Relaxed structures from a DFT study of interstitial Ti in HfZrO4 (P-1)

They can include metastable forms and reference structures, such as a clean host or a free molecule. Learned potentials proposed many of the starting structures, and made any amorphous part.

A periodic cell (Hf24O96TiZr24, charge +1, atomic moments summing to 0.8 μB), relaxed in r2SCAN:
145
Lattice="4.2063 -10.4216 -5.2528 -4.2767 -10.3946 5.2606 -6.9153 -0.0147 -10.4522" pbc="T T T"
Zr -3.585 -10.625 -14.184
O -2.49 -9.068 -12.988
O -4.307 -11.291 -12.268
O -4.31 -6.097 -12.258
Zr -0.917 -10.209 -11.969
Hf -3.157 -12.808 -11.552
Hf -3.148 -7.613 -11.551
O -4.879 -13.876 -11.266
O -4.862 -8.688 -11.264
O -6.746 -16.886 -10.56
O -6.718 -11.693 -10.556
O -1.584 -11.702 -10.577
O -6.695 -6.496 -10.562
O -6.555 -1.266 -10.55
O -2.05 -9.151 -10.36
O -3.956 -17.356 -9.671
O -3.907 -12.159 -9.652
O -3.886 -6.975 -9.65
Hf -5.711 -18.368 -9.367
Hf -5.623 -13.23 -9.364
Hf -5.611 -8.038 -9.364
Hf -0.486 -8.027 -9.387
Hf -5.613 -2.871 -9.341
Zr -2.737 -15.852 -8.946
Zr -7.882 -15.831 -8.922
Zr -7.846 -10.629 -8.939
Zr -2.715 -10.642 -8.932
Zr -2.694 -5.455 -8.938
Zr -7.833 -5.44 -8.931
O -4.464 -14.749 -8.658
O -4.459 -9.556 -8.651
O 0.644 -9.574 -8.706
O -4.434 -4.377 -8.658
O -1.132 -11.784 -7.962
O -1.112 -6.582 -7.965
O -6.294 -16.962 -7.939
O -6.283 -11.777 -7.93
O -6.246 -6.575 -7.946
O -6.193 -1.354 -7.947
O -6.756 -14.272 -7.714
O -1.638 -14.274 -7.733
O -6.772 -9.068 -7.714
O -1.633 -9.064 -7.731
O -6.733 -3.854 -7.715
O -3.456 -16.507 -7.03
O -8.604 -11.294 -6.986
O -3.437 -11.298 -7.013
O 1.722 -11.259 -7.033
O -8.557 -6.082 -7.013
O -3.42 -6.102 -7.017
Zr -0.036 -10.194 -6.757
Zr -5.166 -15.406 -6.734
Zr -5.173 -10.211 -6.729
Zr -5.14 -4.994 -6.733
Hf -2.281 -18.005 -6.309
Hf -7.343 -12.866 -6.287
Hf -2.257 -12.808 -6.313
Hf -7.363 -7.568 -6.315
Hf -2.255 -7.613 -6.312
O 1.133 -8.651 -6.067
O -4.001 -19.08 -6.03
O -9.099 -13.881 -5.993
O -3.969 -13.897 -6.024
O -9.115 -8.671 -6.034
O -3.997 -8.677 -6.022
O -3.954 -3.478 -6.032
O -0.715 -16.89 -5.354
O -5.848 -16.903 -5.326
O -5.779 -11.723 -5.298
O -0.68 -11.691 -5.347
O -5.816 -6.493 -5.326
O -0.692 -6.491 -5.348
Ti -8.735 -10.447 -5.156
O -6.3 -14.352 -5.1
O -1.151 -14.335 -5.117
O -6.356 -9.15 -5.101
O -1.167 -9.141 -5.116
O -6.281 -3.932 -5.102
O -1.14 -3.937 -5.118
O -3.032 -17.361 -4.412
O -2.99 -12.174 -4.405
O 2.166 -12.152 -4.448
O -3.004 -6.963 -4.405
O 2.116 -6.931 -4.444
O -2.991 -1.775 -4.407
O -8.12 -12.21 -4.325
Hf 0.413 -13.216 -4.154
Hf 0.407 -8.022 -4.152
Hf -4.715 -13.246 -4.121
Hf -4.715 -8.024 -4.128
Hf -4.718 -2.83 -4.126
Zr -1.835 -15.828 -3.709
Zr -1.813 -10.637 -3.709
Zr -1.807 -5.435 -3.704
Zr -6.772 -10.64 -3.534
O 1.589 -9.531 -3.452
O -3.568 -14.756 -3.419
O 1.575 -14.726 -3.445
O -3.565 -9.568 -3.434
O -8.632 -9.485 -3.391
O -3.54 -4.339 -3.431
O -0.243 -16.941 -2.735
O -0.213 -11.765 -2.736
O -5.357 -6.56 -2.717
O -0.216 -6.558 -2.733
O -0.879 -19.381 -2.578
O -5.264 -11.836 -2.643
O -5.888 -14.281 -2.476
O -0.737 -14.244 -2.501
O -5.812 -9.039 -2.459
O -0.717 -9.049 -2.502
O -0.704 -3.848 -2.499
O -2.563 -16.459 -1.788
O -2.499 -11.261 -1.763
O -2.52 -6.067 -1.786
O -7.64 -11.272 -1.713
Zr -4.297 -15.392 -1.498
Zr 0.841 -15.376 -1.529
Zr -4.226 -10.186 -1.468
Zr 0.865 -10.189 -1.532
Zr -4.25 -4.972 -1.514
Zr 0.879 -4.981 -1.52
Hf -1.42 -17.974 -1.089
Hf -1.365 -12.799 -1.076
Hf -1.344 -7.581 -1.09
Hf -1.337 -2.389 -1.081
Hf -6.493 -12.825 -1.038
O -3.095 -13.861 -0.792
O -3.075 -8.632 -0.815
O -3.047 -3.439 -0.813
O -4.939 -11.679 -0.074
O -0.369 -19.496 0.076
O -0.282 -14.321 0.123
O -5.4 -9.125 0.113
O -0.27 -9.128 0.115
O -0.249 -3.924 0.111
O -2.127 -12.142 0.836
O -2.111 -6.927 0.808
Hf -3.849 -13.222 1.098
Hf -3.851 -7.971 1.071
Zr -6.122 -10.62 1.503
O -2.678 -14.719 1.822
O -2.698 -9.519 1.755
O -4.527 -11.768 2.501
Zr -3.584 -10.164 3.548

A periodic cell (Hf24O96TiZr24, charge +3, atomic moments summing to 0.9 μB), relaxed in r2SCAN:
145
Lattice="4.2063 -10.4216 -5.2528 -4.2767 -10.3946 5.2606 -6.9153 -0.0147 -10.4522" pbc="T T T"
Zr -3.662 -10.689 -14.174
O -2.56 -9.122 -13.012
O -4.349 -11.324 -12.256
O -4.24 -6.1 -12.274
Zr -1.02 -10.339 -11.984
Hf -3.192 -12.84 -11.548
Hf -3.138 -7.645 -11.546
O -4.858 -8.696 -11.272
O -4.881 -13.907 -11.249
O -6.773 -16.924 -10.565
O -6.71 -11.719 -10.557
O -1.611 -11.728 -10.569
O -6.68 -6.499 -10.563
O -6.68 -1.31 -10.554
O -2.024 -9.169 -10.368
O -3.874 -6.98 -9.657
O -3.896 -17.425 -9.564
O -3.91 -12.181 -9.64
Hf -5.907 -18.487 -9.529
Hf -5.626 -13.25 -9.357
Hf -5.612 -8.035 -9.372
Hf -0.501 -8.012 -9.359
Hf -5.604 -2.845 -9.378
Zr -7.888 -15.842 -8.922
Zr -2.642 -15.712 -8.945
Zr -7.821 -10.663 -8.925
Zr -2.733 -10.651 -8.926
Zr -7.812 -5.428 -8.912
Zr -2.703 -5.441 -8.948
O -4.452 -9.553 -8.654
O 0.683 -9.537 -8.726
O -4.434 -4.355 -8.669
O -4.429 -14.775 -8.646
O -1.129 -11.771 -7.961
O -1.106 -6.567 -7.967
Ti -3.836 -18.3 -7.866
O -6.117 -17.094 -7.928
O -6.258 -11.8 -7.936
O -6.24 -6.583 -7.934
O -6.237 -1.383 -7.937
O -6.744 -14.304 -7.711
O -1.629 -14.253 -7.74
O -6.759 -9.066 -7.718
O -1.622 -9.051 -7.745
O -6.736 -3.864 -7.716
O -3.413 -16.558 -7.013
O -8.56 -11.298 -6.995
O -3.434 -11.283 -7.007
O 1.702 -11.28 -7.043
O -8.543 -6.09 -6.957
O -3.412 -6.081 -7.024
Zr -0.05 -10.203 -6.767
Zr -5.132 -4.984 -6.752
Zr -5.195 -15.378 -6.709
Zr -5.165 -10.195 -6.735
Hf -7.403 -12.818 -6.301
Hf -2.264 -12.792 -6.298
Hf -7.371 -7.626 -6.326
Hf -2.248 -7.596 -6.313
O -4.066 -19.009 -6.115
Hf -2.006 -17.932 -6.093
O 1.105 -8.652 -6.086
O -9.116 -13.892 -6.013
O -3.969 -13.903 -6.016
O -9.147 -8.664 -6.017
O -3.988 -8.653 -6.023
O -3.952 -3.454 -6.037
O -5.83 -16.895 -5.315
O -0.578 -16.813 -5.251
O -5.83 -11.704 -5.324
O -0.704 -11.678 -5.335
O -5.849 -6.467 -5.306
O -0.684 -6.48 -5.342
O -6.307 -14.338 -5.1
O -1.181 -14.315 -5.12
O -6.313 -9.143 -5.113
O -1.191 -9.134 -5.114
O -6.253 -3.905 -5.111
O -1.149 -3.916 -5.121
O -2.993 -17.351 -4.397
O -8.162 -12.155 -4.399
O 2.111 -12.186 -4.431
O -3.032 -12.133 -4.404
O 2.152 -6.998 -4.433
O -3.006 -6.937 -4.411
O -2.983 -1.725 -4.428
Hf -4.738 -13.225 -4.123
Hf 0.386 -13.221 -4.139
Hf -4.722 -7.978 -4.15
Hf 0.396 -8.028 -4.149
Hf -4.672 -2.791 -4.132
Zr -6.944 -10.683 -3.724
Zr -1.838 -10.615 -3.706
Zr -1.785 -5.424 -3.707
Zr -1.822 -15.771 -3.649
O 1.538 -9.568 -3.457
O 1.556 -14.759 -3.437
O -3.572 -14.727 -3.413
O -8.739 -9.528 -3.435
O -3.66 -9.535 -3.389
O -3.515 -4.307 -3.423
O -0.26 -16.976 -2.693
O -0.276 -11.763 -2.727
O -5.392 -11.724 -2.704
O -0.201 -6.569 -2.73
O -5.292 -6.513 -2.66
O -0.755 -19.464 -2.518
O -0.741 -14.255 -2.488
O -5.88 -14.227 -2.483
O -0.755 -9.051 -2.498
O -6.137 -8.894 -2.527
O -0.682 -3.854 -2.501
O -2.576 -16.451 -1.77
O -7.708 -11.253 -1.771
O -2.487 -6.049 -1.767
O -2.546 -11.251 -1.747
Zr -4.317 -15.366 -1.49
Zr 0.849 -15.401 -1.525
Zr -4.234 -10.205 -1.484
Zr 0.837 -10.192 -1.519
Zr 0.886 -5.002 -1.522
Zr -4.194 -4.934 -1.506
Hf -1.466 -18.004 -1.129
Hf -6.515 -12.778 -1.058
Hf -1.372 -12.804 -1.061
Hf -1.345 -7.59 -1.078
Hf -1.328 -2.392 -1.086
O -3.106 -13.852 -0.796
O -3.104 -8.62 -0.79
O -3.058 -3.423 -0.796
O -4.94 -11.667 -0.082
O -0.42 -19.601 0.052
O -0.284 -14.349 0.122
O -5.368 -9.104 0.142
O -0.265 -9.14 0.112
O -0.248 -3.935 0.111
O -2.116 -12.16 0.834
O -2.049 -6.971 0.865
Hf -3.844 -13.216 1.106
Hf -3.747 -8.012 1.175
Zr -6.069 -10.615 1.565
O -2.674 -14.758 1.793
O -2.645 -9.563 1.811
O -4.478 -11.758 2.529
Zr -3.393 -10.23 3.703

A periodic cell (Hf12O48TiZr12, charge +4), relaxed in r2SCAN:
73
Lattice="-6.0065 5.1987 -5.2178 -6.0416 -5.2094 -5.2139 -3.3502 0.0228 10.493" pbc="T T T"
O -8.442 -0.83 -7.004
Zr -10.13 0.244 -6.628
O -8.98 1.797 -6
O -10.879 -1.256 -5.251
O -11.321 1.322 -5.063
O -6.212 1.269 -5.142
O -6.371 -4.025 -5.028
O -8.127 -1.732 -4.475
O -8.051 3.725 -4.522
Hf -9.853 -2.743 -4.074
Hf -9.791 2.449 -4.12
Zr -12.023 -0.179 -3.667
Zr -6.977 -0.216 -3.745
O -8.625 0.951 -3.431
Zr -6.568 4.886 -3.359
O -5.359 -1.38 -2.753
O -10.434 -1.328 -2.685
O -5.136 3.748 -2.578
O -10.939 1.389 -2.466
O -5.904 1.377 -2.539
O -5.758 -3.878 -2.42
O -7.608 -0.853 -1.811
O -12.707 -0.86 -1.746
O -2.528 -0.822 -1.692
Zr -4.522 0.179 -1.662
O -7.588 4.292 -1.747
Zr -14.397 0.186 -1.466
Zr -9.342 0.251 -1.489
Hf -6.466 -2.389 -1.072
Hf -6.428 2.777 -0.959
O -8.17 -3.472 -0.861
O -3.05 1.684 -0.835
O -8.149 1.74 -0.745
Ti -1.992 0.305 -0.289
O -9.98 -1.261 -0.093
O -4.878 -1.24 -0.125
O -10.483 1.293 0.147
O -5.336 1.3 0.108
O -7.173 -1.736 0.796
O -12.287 -1.76 0.859
O -7.178 3.484 0.87
Hf -8.862 -2.771 1.045
Hf -8.892 2.384 1.129
Zr -11.124 -0.205 1.521
Zr -5.983 -0.209 1.536
O -2.552 0.817 1.559
O -7.831 -4.325 1.843
O -7.691 0.881 1.831
O -12.893 0.838 1.855
O -9.526 -1.419 2.511
O -4.373 -1.324 2.514
O -9.584 3.822 2.575
O -9.998 1.308 2.745
O -4.819 1.367 2.744
O -10.232 -3.998 3.042
O -6.679 -0.881 3.453
Zr -8.371 0.222 3.729
Zr -3.351 0.183 3.743
Hf -10.604 -2.227 4.13
Hf -5.544 -2.399 4.182
Hf -10.555 2.707 4.174
Hf -5.496 2.832 4.17
O -7.221 1.748 4.448
O -7.331 -3.431 4.487
O -9.098 -1.28 5.146
O -3.987 -1.259 5.144
O -9.06 3.941 5.212
O -4.421 1.288 5.407
O -6.279 -1.752 6.139
Hf -7.942 2.376 6.323
Hf -7.961 -2.794 6.367
Zr -5.092 -0.19 6.77
O -6.889 0.827 7.065

A periodic cell (Hf12O48TiZr12, charge +4), relaxed in r2SCAN:
73
Lattice="-6.0065 5.1987 -5.2178 -6.0416 -5.2094 -5.2139 -3.3502 0.0228 10.493" pbc="T T T"
O -8.542 -0.879 -6.991
Zr -10.297 0.181 -6.654
Hf -7.448 -2.428 -6.28
Hf -7.431 2.799 -6.244
O -9.122 1.718 -5.977
O -10.939 -1.323 -5.278
O -6.313 -3.955 -5.06
O -6.309 1.236 -5.116
O -11.439 1.229 -5.03
O -8.095 -1.789 -4.405
O -8.165 3.446 -4.372
Hf -4.805 -3.004 -4.056
Hf -9.871 -2.829 -4.092
Hf -9.881 2.349 -4.088
Hf -4.819 2.481 -4.084
Zr -7.033 -0.216 -3.677
Zr -12.078 -0.285 -3.637
O -8.708 0.844 -3.375
O -5.126 -1.16 -3.054
O -10.477 -1.415 -2.661
O -5.385 3.892 -2.666
O -5.786 1.371 -2.486
O -5.877 -3.769 -2.422
O -10.981 1.299 -2.441
O -7.557 -0.911 -1.766
O -2.486 -0.862 -1.772
O -12.796 -0.99 -1.704
O -7.691 4.3 -1.749
Zr -9.392 0.153 -1.459
Zr -4.274 0.182 -1.467
Zr -14.44 0.18 -1.382
Hf -6.485 2.802 -1.048
Hf -6.57 -2.471 -0.929
O -8.191 1.689 -0.781
O -3.083 1.72 -0.823
O -8.249 -3.503 -0.691
O -10.097 -1.353 -0.07
O -4.957 -1.312 -0.123
O -10.536 1.228 0.122
O -5.382 1.239 0.163
O -7.231 3.441 0.828
O -12.442 -1.813 0.865
O -7.25 -1.758 0.96
Hf -8.948 2.394 1.046
Hf -8.958 -2.841 1.172
Zr -11.284 -0.268 1.5
Zr -6.023 -0.199 1.56
Zr -1.004 -0.236 1.57
O -7.784 0.886 1.831
O -7.806 -4.374 1.904
O -12.968 0.814 1.883
O -2.686 0.875 1.864
O -9.666 -1.352 2.504
O -4.553 -1.383 2.552
O -9.472 3.8 2.622
O -10.231 1.422 2.672
O -10.054 -3.855 2.845
O -5.002 1.305 2.791
Zr -8.785 0.278 3.453
O -6.834 -0.845 3.746
Zr -3.396 0.189 3.766
Hf -5.566 -2.474 4.16
Hf -5.589 2.728 4.211
O -7.279 -3.509 4.567
O -7.329 1.446 4.625
O -9.067 -1.217 5.089
O -4.029 -1.321 5.193
O -9.17 3.905 5.223
O -4.495 1.221 5.432
Ti -7.407 -0.326 5.652
O -6.314 -1.704 6.127
Zr -4.849 -0.205 6.959
O -6.822 0.825 7.008

A periodic cell (Hf12O48TiZr12, charge +2), relaxed in r2SCAN:
73
Lattice="-6.0065 5.1987 -5.2178 -6.0416 -5.2094 -5.2139 -3.3502 0.0228 10.493" pbc="T T T"
O -8.54 -0.882 -6.981
Zr -10.268 0.188 -6.7
Hf -7.361 -2.399 -6.289
Hf -7.369 2.757 -6.216
O -9.071 1.715 -5.973
O -10.91 -1.314 -5.274
O -6.263 -3.961 -5.085
O -6.25 1.244 -5.077
O -11.384 1.223 -5.044
O -8.099 -1.765 -4.402
O -8.072 3.417 -4.308
Hf -9.829 -2.811 -4.166
Hf -9.801 2.344 -4.093
Zr -6.902 -0.264 -3.676
Zr -11.86 -0.237 -3.529
O -8.637 0.83 -3.373
O -5.3 -1.389 -2.705
O -5.354 3.826 -2.69
O -10.375 -1.38 -2.644
O -5.853 -3.88 -2.467
O -5.808 1.321 -2.478
O -10.908 1.317 -2.413
O -7.616 -0.939 -1.759
O -2.418 -0.892 -1.768
O -12.733 -0.886 -1.722
O -7.646 4.379 -1.601
Zr -4.223 0.184 -1.493
Zr -14.509 0.218 -1.442
Zr -9.303 0.183 -1.439
Hf -6.424 2.76 -1.07
Hf -6.452 -2.431 -1.047
O -3.048 1.741 -0.832
O -8.143 -3.596 -0.699
O -8.135 1.701 -0.732
O -4.893 -1.319 -0.102
O -10.027 -1.32 -0.038
O -5.367 1.249 0.095
O -10.488 1.234 0.182
O -7.248 -1.726 0.814
O -7.176 3.471 0.843
O -12.344 -1.767 0.896
Hf -8.969 -2.716 1.177
Hf -8.956 2.286 1.16
Zr -6.07 -0.233 1.499
Zr -0.873 -0.205 1.535
Zr -11.199 -0.224 1.594
O -2.63 0.861 1.717
O -7.683 -4.254 1.846
O -7.781 0.834 1.85
O -12.904 0.873 1.881
O -9.382 4.005 2.345
O -4.516 -1.41 2.471
O -9.591 -1.296 2.582
O -5.059 1.441 2.671
O -10.043 -3.806 2.787
O -10.054 1.437 2.808
O -6.732 -0.874 3.477
Zr -3.552 0.207 3.452
Zr -8.462 0.215 3.791
Hf -5.594 -2.41 4.185
Hf -5.569 2.809 4.204
O -7.29 -3.479 4.469
O -7.263 1.723 4.504
O -3.938 -1.338 5.104
O -9.124 3.919 5.149
O -9.119 -1.29 5.18
O -4.345 1.172 5.376
Ti -2.289 -0.164 5.501
O -6.294 -1.762 6.075
Hf -8.047 -2.81 6.373
Hf -8.039 2.379 6.383
Zr -5.173 -0.223 6.801
O -6.866 0.863 7.082

A periodic cell (Hf24O96TiZr24, atomic moments summing to 1.6 μB), relaxed in r2SCAN:
145
Lattice="4.2063 -10.4216 -5.2528 -4.2767 -10.3946 5.2606 -6.9153 -0.0147 -10.4522" pbc="T T T"
Zr -3.598 -10.654 -14.192
O -2.463 -9.073 -12.978
O -4.302 -11.288 -12.258
O -4.291 -6.107 -12.254
Zr -0.908 -10.225 -12.001
Hf -3.144 -12.803 -11.55
Hf -3.123 -7.618 -11.55
O -4.874 -13.859 -11.26
O -4.846 -8.687 -11.249
O -1.573 -11.691 -10.581
O -6.682 -6.487 -10.551
O -6.742 -1.324 -10.563
O -6.731 -16.883 -10.538
O -6.715 -11.694 -10.549
O -2.046 -9.152 -10.352
O -3.902 -12.145 -9.65
O -3.915 -17.339 -9.637
O -3.887 -6.956 -9.649
Hf -5.658 -18.403 -9.364
Hf -5.61 -13.236 -9.355
Hf -5.594 -8.03 -9.353
Hf -0.481 -8.04 -9.383
Hf -5.573 -2.807 -9.385
Zr -7.853 -15.839 -8.907
Zr -2.704 -15.832 -8.922
Zr -7.856 -10.654 -8.936
Zr -2.723 -10.638 -8.918
Zr -7.82 -5.409 -8.922
Zr -2.682 -5.446 -8.93
O 0.658 -9.567 -8.687
O -4.431 -14.734 -8.643
O -4.481 -9.543 -8.618
O -4.383 -4.289 -8.637
O -1.133 -11.773 -7.96
O -1.106 -6.591 -7.958
O -6.195 -1.349 -7.958
O -6.263 -16.98 -7.935
O -6.254 -11.787 -7.932
O -6.228 -6.579 -7.937
O -6.729 -14.283 -7.711
O -1.62 -14.265 -7.718
O -1.634 -9.065 -7.719
O -6.704 -3.835 -7.717
O -6.862 -9.111 -7.609
O -8.653 -11.409 -7.06
O -3.431 -16.5 -7.009
O -3.438 -11.315 -7.008
O 1.703 -11.271 -7.02
O -3.42 -6.099 -7.019
O -8.507 -5.985 -6.986
Zr -5.153 -15.409 -6.723
Zr -5.2 -10.232 -6.69
Zr -0.032 -10.19 -6.744
Zr -5.122 -4.955 -6.729
Hf -2.267 -18.006 -6.289
Hf -7.313 -12.836 -6.277
Hf -2.262 -12.806 -6.298
Hf -2.262 -7.613 -6.299
Hf -7.351 -7.482 -6.291
O -9.159 -8.509 -6.085
O -3.994 -19.091 -6.049
O -9.064 -13.898 -5.973
O -3.955 -13.91 -6
O -3.989 -8.68 -5.996
O 1.155 -8.664 -6.042
O -3.924 -3.484 -5.994
Ti -8.157 -10.186 -5.511
O -5.836 -16.907 -5.317
O -0.699 -16.905 -5.322
O -0.685 -11.691 -5.343
O -0.684 -6.496 -5.334
O -5.775 -6.438 -5.301
O -5.685 -11.756 -5.226
O -6.285 -14.357 -5.081
O -1.167 -14.355 -5.104
O -6.343 -9.095 -5.063
O -1.159 -9.138 -5.101
O -6.268 -3.902 -5.091
O -1.122 -3.941 -5.092
O -8.155 -12.029 -4.469
O -3.026 -17.374 -4.401
O -2.962 -12.191 -4.37
O 2.099 -12.153 -4.423
O -2.992 -6.958 -4.391
O 2.131 -6.939 -4.422
O -2.968 -1.766 -4.384
Hf -4.7 -13.253 -4.087
Hf 0.39 -13.225 -4.138
Hf -4.706 -8.024 -4.115
Hf 0.42 -8.023 -4.137
Hf -4.696 -2.814 -4.108
Zr -1.821 -15.848 -3.687
Zr -1.809 -10.635 -3.692
Zr -1.796 -5.437 -3.682
Zr -6.742 -10.645 -3.479
O -8.628 -9.551 -3.509
O -3.552 -14.786 -3.4
O 1.567 -14.732 -3.441
O -3.547 -9.556 -3.398
O 1.59 -9.534 -3.433
O -3.527 -4.336 -3.405
O -0.219 -16.951 -2.703
O -0.22 -11.768 -2.718
O -5.337 -6.556 -2.692
O -0.205 -6.563 -2.716
O -5.227 -11.855 -2.586
O -0.848 -19.403 -2.53
O -0.738 -14.255 -2.486
O -0.708 -9.049 -2.476
O -0.692 -3.864 -2.479
O -5.871 -14.292 -2.45
O -5.788 -9.031 -2.42
O -2.543 -16.488 -1.767
O -2.509 -6.075 -1.762
O -7.65 -11.315 -1.704
O -2.488 -11.255 -1.743
Zr -4.276 -15.41 -1.482
Zr 0.847 -15.372 -1.512
Zr 0.874 -10.188 -1.514
Zr -4.25 -4.985 -1.487
Zr 0.904 -4.975 -1.506
Zr -4.207 -10.184 -1.432
Hf -1.384 -17.997 -1.062
Hf -1.363 -12.804 -1.068
Hf -1.329 -7.581 -1.061
Hf -1.36 -2.396 -1.078
Hf -6.46 -12.83 -1.003
O -3.091 -13.872 -0.783
O -3.049 -8.641 -0.771
O -3.067 -3.463 -0.785
O -4.921 -11.676 -0.038
O -0.334 -19.513 0.131
O -0.272 -14.321 0.131
O -5.379 -9.123 0.15
O -0.249 -9.122 0.148
O -0.224 -3.918 0.126
O -2.126 -12.151 0.818
O -2.083 -6.934 0.851
Hf -3.837 -13.223 1.13
Hf -3.819 -7.996 1.128
Zr -6.08 -10.61 1.55
O -2.656 -14.72 1.838
O -2.692 -9.552 1.79
O -4.527 -11.781 2.524
Zr -3.515 -10.201 3.663

A periodic cell (Hf12O48TiZr12, atomic moments summing to 1.6 μB), relaxed in r2SCAN:
73
Lattice="-6.0065 5.1987 -5.2178 -6.0416 -5.2094 -5.2139 -3.3502 0.0228 10.493" pbc="T T T"
O -8.52 -0.907 -6.995
Zr -10.246 0.205 -6.74
Hf -7.356 -2.428 -6.29
Hf -7.343 2.8 -6.329
O -9.037 1.717 -6.037
O -10.914 -1.296 -5.327
O -6.278 -3.957 -5.109
O -11.337 1.267 -5.129
O -6.207 1.263 -5.135
O -8.093 -1.762 -4.395
O -8.067 3.444 -4.427
Hf -9.839 -2.796 -4.108
Hf -9.786 2.362 -4.135
Zr -11.966 -0.225 -3.669
Zr -6.895 -0.243 -3.695
O -8.619 0.86 -3.426
O -5.309 -1.38 -2.729
O -5.313 3.83 -2.748
O -10.302 -1.353 -2.614
O -5.841 -3.869 -2.502
O -10.943 1.329 -2.5
O -5.817 1.356 -2.494
O -12.759 -1.014 -1.816
O -2.535 -0.882 -1.797
O -7.614 4.341 -1.803
O -7.571 -0.851 -1.749
Zr -14.494 0.186 -1.492
Zr -9.339 0.209 -1.487
Zr -4.245 0.217 -1.508
Hf -6.458 -2.417 -1.073
Hf -6.467 2.822 -1.106
Hf -11.399 -2.385 -0.861
O -8.185 -3.468 -0.784
O -3.071 1.731 -0.798
O -8.205 1.783 -0.823
O -4.87 -1.267 -0.111
O -9.893 -1.238 0.033
O -10.588 1.24 0.095
O -5.457 1.336 0.193
O -7.319 3.543 0.759
O -7.141 -1.859 0.853
O -12.322 -1.742 0.888
Hf -9.06 2.398 1.032
Hf -8.867 -2.85 1.169
Zr -5.989 -0.305 1.545
Zr -0.902 -0.221 1.505
Zr -11.115 -0.21 1.605
O -7.848 0.726 1.697
O -7.736 -4.375 1.85
O -12.884 0.86 1.843
O -2.651 0.861 1.792
Ti -6.775 2.367 2.317
O -4.397 -1.417 2.524
O -9.639 3.857 2.516
O -9.551 -1.393 2.594
O -10.065 -3.87 2.792
O -10.103 1.33 2.764
O -4.971 1.334 2.768
O -6.746 -0.891 3.455
Zr -8.486 0.185 3.733
Zr -3.347 0.215 3.706
Hf -5.591 -2.42 4.139
O -7.313 -3.497 4.439
O -7.198 1.745 4.351
O -4.066 -1.275 5.105
O -9.093 3.915 5.13
O -9.131 -1.283 5.167
O -4.409 1.262 5.418
O -6.334 -1.767 6.06
Hf -8.03 2.414 6.334
Hf -8.048 -2.83 6.353
Zr -5.168 -0.226 6.771
O -6.885 0.885 7.034

A periodic cell (Hf12O48TiZr12, atomic moments summing to 1.6 μB), relaxed in r2SCAN:
73
Lattice="-6.0065 5.1987 -5.2178 -6.0416 -5.2094 -5.2139 -3.3502 0.0228 10.493" pbc="T T T"
O -8.528 -0.847 -7.031
Zr -10.265 0.225 -6.728
Hf -7.383 -2.359 -6.325
Hf -7.338 2.804 -6.294
O -9.063 1.75 -6.004
O -10.988 -1.264 -5.331
O -6.208 1.299 -5.135
O -6.406 -3.817 -4.973
O -11.332 1.277 -5.012
O -8.245 -1.623 -4.476
O -8.025 3.366 -4.373
Hf -9.749 2.373 -4.052
Zr -12.085 -0.218 -3.668
Zr -6.843 -0.2 -3.68
Zr -6.873 4.908 -3.668
O -8.614 0.856 -3.368
Ti -7.631 -2.846 -2.973
O -10.547 -1.336 -2.704
O -5.274 3.797 -2.695
O -5.18 -1.335 -2.612
O -5.815 1.346 -2.501
O -5.871 -3.865 -2.428
O -10.944 1.347 -2.425
O -7.64 -1.018 -1.851
O -2.446 -0.831 -1.756
O -7.631 4.315 -1.771
O -12.807 -0.852 -1.745
Zr -14.511 0.248 -1.457
Zr -9.361 0.203 -1.501
Zr -4.211 0.23 -1.489
Hf -6.468 2.797 -1.081
O -8.117 -3.449 -0.882
Hf -6.283 -2.366 -0.872
O -8.184 1.71 -0.777
O -3.08 1.808 -0.832
O -10.008 -1.274 -0.09
O -4.777 -1.221 0.025
O -5.455 1.263 0.095
O -10.505 1.287 0.161
O -12.335 -1.717 0.843
O -7.215 3.457 0.834
O -7.204 -1.713 0.875
Hf -3.927 2.421 1.028
Hf -8.944 -2.771 1.115
Hf -8.927 2.389 1.13
Zr -11.172 -0.186 1.558
Zr -5.989 -0.19 1.6
O -2.736 0.746 1.685
O -7.796 -4.302 1.813
O -12.921 0.899 1.849
O -7.75 0.889 1.843
O -9.579 -1.336 2.524
O -9.539 3.862 2.541
O -4.429 -1.374 2.588
O -10.078 -3.813 2.793
O -10.07 1.375 2.767
O -4.967 1.353 2.764
O -6.746 -0.866 3.49
Zr -3.354 0.211 3.73
Zr -8.469 0.253 3.748
Hf -5.579 -2.382 4.199
Hf -5.563 2.844 4.159
O -7.346 -3.435 4.481
O -7.256 1.761 4.455
O -4.003 -1.262 5.16
O -9.134 -1.241 5.157
O -9.102 3.991 5.16
O -4.429 1.308 5.361
O -6.315 -1.713 6.09
Hf -8.06 -2.746 6.386
Hf -8.007 2.404 6.356
Zr -5.117 -0.198 6.794
O -6.842 0.905 7.064
